Relaxed point defects in La3YSi4O13 (P-1)

Each is one defect in a periodic cell, named by the atoms that it adds and removes. Nearby atoms may have rearranged, and its site needn't be the most stable one. Unless it was free, the lattice is the bulk crystal's, which may come from another functional.

One Si vacancy (La18O78Si23Y6), relaxed in r2SCAN:
125
Lattice="6.8803 -6.8466 0.0745 6.9872 -12.1511 12.1347 -20.3163 0.1844 -0.1632" pbc="T T T"
O -8.674 -6.11 0.337
O 4.934 -6.207 0.412
O -1.846 -6.088 0.387
O -13.541 -1.998 0.37
O -10.794 -4.504 0.523
O 2.729 -4.688 0.644
O -0.012 -2.168 0.563
O -6.778 -2.057 0.558
O -4.041 -4.569 0.661
Si -19.146 -0.959 0.826
Si -12.342 -1.005 0.811
Si -5.585 -1.055 1.018
Si -9.577 -5.125 1.34
Si 3.998 -5.263 1.426
Si -2.778 -5.168 1.425
La -8.749 -8.343 1.622
La -1.994 -8.402 1.728
O -18.105 -1.869 1.701
O -11.312 -1.919 1.704
O -12.884 -6.634 1.795
La 4.847 -8.436 1.896
O -6.02 -6.696 1.857
La -12.834 -4.172 1.876
O -4.568 -1.971 1.908
O 0.685 -6.722 1.986
La 0.712 -4.292 1.996
La -6.051 -4.214 1.971
O -15.365 -3.972 1.957
O -8.616 -4.043 2.103
O -1.832 -4.086 2.189
O -10.001 -6.156 2.514
O -3.137 -6.271 2.563
O 3.627 -6.311 2.603
O -7.052 -9.054 3.362
O -0.272 -9.055 3.829
O 6.528 -9.073 3.873
La -11.639 -7.888 3.989
La -4.994 -7.887 3.964
O 2.374 -10.77 4.08
O 9.01 -10.719 4.058
O -4.759 -10.388 4.206
La 1.843 -8.003 4.206
O -9.161 -7.873 4.194
O -13.508 -5.39 4.242
O -2.596 -8.031 4.331
O -6.715 -5.316 4.303
O 4.272 -7.997 4.37
Y -8.968 -5.354 4.404
Y -15.814 -5.29 4.379
O -0.037 -5.341 4.429
Y -2.328 -5.311 4.487
Si -7.991 -8.874 4.678
Si -1.365 -8.84 5.039
Si -5.379 -11.559 5.147
Si 5.458 -8.862 5.103
Si 1.459 -11.564 5.184
Si 8.177 -11.543 5.209
O -11.062 -5.887 5.199
O -8.452 -10.216 5.406
O -4.471 -6.03 5.524
O 2.314 -5.976 5.481
O -1.823 -10.284 5.66
O 4.968 -10.3 5.677
O -6.999 -8.035 5.721
O -11.413 -8.492 6.376
O 2.166 -8.694 6.528
O -8.702 -12.859 6.596
O -1.794 -12.913 6.656
O 4.845 -12.95 6.709
O -5.626 -11.324 6.721
Si -14.698 -7.351 6.902
Si -11.789 -9.966 6.981
Si -1.067 -7.419 6.968
Si -7.603 -7.222 7.038
Si 1.688 -10.137 7.093
Y -4.414 -13.383 7.474
Y 9.497 -13.592 7.71
O -10.564 -10.772 7.68
O -6.523 -13.696 7.818
O 7.139 -13.698 7.808
Y 2.791 -13.441 7.842
O 0.556 -13.408 7.857
O 2.845 -11.028 7.852
La -7.803 -10.723 7.854
La -1.437 -10.921 8.022
La 5.326 -10.925 8.03
O -8.392 -8.228 8.005
O -2.043 -8.214 8.047
O 4.692 -8.342 8.147
O -12.879 -9.777 8.212
O 0.594 -9.899 8.304
O -6.131 -9.653 8.958
O -3.414 -12.366 9.287
O -10.051 -12.522 9.457
O 3.653 -12.535 9.684
O -4.538 -14.628 9.786
O 2.305 -14.642 10.018
O 8.926 -14.86 10.066
La -7.129 -14.557 10.096
O -0.397 -12.106 10.149
La -0.274 -14.66 10.18
La 6.413 -14.638 10.213
O 6.453 -12.228 10.241
O -7.11 -12.124 10.201
La -11.094 -10.311 10.152
O 11.76 -16.938 10.34
O -1.818 -16.841 10.25
O 4.944 -16.837 10.266
La 2.36 -17.117 10.426
La 2.373 -10.418 10.375
Si -3.637 -13.483 10.504
Si -10.43 -13.567 10.617
Si 3.22 -13.597 10.837
Si -0.817 -17.76 11.143
Si 12.779 -17.872 11.218
Si 5.949 -17.772 11.16
O -2.369 -14.016 11.315
O -9.179 -14.179 11.397
O -6.33 -16.7 11.489
O 7.17 -16.801 11.602
O 4.441 -14.233 11.631
O -11.342 -12.606 11.628
O -4.56 -12.618 11.603
O 0.338 -16.79 11.754
O 2.234 -12.687 11.821
